Relaxed structures from a DFT study of N on S's site next to a vacancy of S in WS2 (P63/mmc); 2H polytype, at the measured lattice

They can include metastable forms, forms that only their symmetry keeps from distorting, and reference structures, such as a clean host or a free molecule. Many lattices were held, and may come from another functional. Learned potentials proposed many of the starting structures, and made any amorphous part.

A supercell with the defect (1 N, 78 S and 40 W atoms, charge +1), relaxed in r2SCAN:
119
Lattice="6.306 -10.9223 0 3.153 0 12.323 -11.0355 -8.1917 0" pbc="T T T"
S -3.156 -18.204 1.512
S -4.732 -15.474 1.517
S -1.579 -15.474 1.515
S -6.308 -12.743 1.516
S -3.156 -12.744 1.516
S -0.002 -12.744 1.515
S 3.156 -12.74 1.515
S -7.883 -10.014 1.514
S -4.732 -10.013 1.516
S -1.579 -10.013 1.514
S 1.576 -10.013 1.514
S 4.727 -10.018 1.516
S -6.308 -7.283 1.515
S -3.155 -7.282 1.514
S -0.001 -7.281 1.514
S 3.151 -7.282 1.517
S -4.732 -4.551 1.515
S 1.574 -4.551 1.517
S -1.578 -4.549 1.514
S -0.008 -1.819 1.514
W -4.732 -17.296 3.081
W -1.579 -17.296 3.08
W -6.308 -14.564 3.083
W -3.155 -14.564 3.083
W -0.001 -14.563 3.081
W -7.885 -11.832 3.082
W -4.731 -11.834 3.083
W -1.578 -11.832 3.081
W 1.576 -11.833 3.08
W 4.729 -11.833 3.089
W -9.462 -9.103 3.076
W -6.309 -9.103 3.082
W -3.154 -9.101 3.081
W -0.002 -9.102 3.078
W 3.152 -9.104 3.083
W -4.731 -6.371 3.081
W -1.578 -6.371 3.079
W 1.575 -6.372 3.083
W -3.155 -3.64 3.08
W -0.001 -3.639 3.083
S -3.155 -18.21 4.646
S -4.731 -15.475 4.648
S -1.578 -15.475 4.647
S -6.308 -12.743 4.649
S -3.153 -12.743 4.648
S -0.001 -12.743 4.646
S 3.15 -12.744 4.649
S -7.889 -10.01 4.647
S -4.731 -10.012 4.648
S -1.577 -10.012 4.646
S 1.574 -10.013 4.646
S -6.308 -7.282 4.646
S -3.154 -7.281 4.647
S -0.003 -7.282 4.647
S 3.151 -7.283 4.649
S -4.731 -4.551 4.647
S -1.578 -4.551 4.646
S 1.574 -4.551 4.648
S 4.729 -10.011 4.65
S 0.004 -1.819 4.65
S -1.594 -17.321 7.666
S -3.147 -14.562 7.671
S 0.004 -14.567 7.67
S 3.152 -14.571 7.678
S -4.721 -11.833 7.672
S -1.563 -11.828 7.672
S 1.587 -11.832 7.674
S 4.767 -11.84 7.672
S -6.333 -9.111 7.667
S -3.146 -9.101 7.673
S 0.014 -9.097 7.681
S 3.175 -9.107 7.687
S 6.332 -9.126 7.669
S -4.742 -6.385 7.683
S -1.573 -6.373 7.676
S 1.585 -6.356 7.687
S 4.735 -6.372 7.669
S 0.015 -3.612 7.673
S 3.149 -3.613 7.67
W -1.57 -15.482 9.232
W 1.571 -15.479 9.242
W -3.142 -12.741 9.233
W 0.009 -12.746 9.241
W 3.163 -12.741 9.236
W -4.728 -10.007 9.233
W -1.568 -10.01 9.244
W 1.589 -10.016 9.246
W 4.764 -10.027 9.249
W 7.888 -9.998 9.242
W -6.331 -7.302 9.247
W -3.151 -7.285 9.244
W 0.005 -7.276 9.247
W 3.169 -7.276 9.245
W 6.31 -7.286 9.235
W -1.567 -4.552 9.237
W 4.733 -4.552 9.235
W 1.583 -4.521 9.25
W -0.008 -1.83 9.25
W 3.172 -1.831 9.244
N 1.583 -0.912 9.882
S -1.607 -17.313 10.818
S -3.145 -14.563 10.797
S -0.002 -14.568 10.808
S 3.155 -14.567 10.8
S 4.767 -11.855 10.821
S -4.72 -11.832 10.797
S -1.568 -11.833 10.806
S 1.588 -11.838 10.81
S -6.333 -9.126 10.818
S -3.151 -9.105 10.809
S 0.012 -9.1 10.811
S 3.174 -9.106 10.808
S 6.349 -9.119 10.819
S -4.74 -6.382 10.806
S -1.574 -6.368 10.812
S 1.587 -6.359 10.808
S 4.744 -6.367 10.811
S 0.002 -3.604 10.822
S 3.164 -3.604 10.819
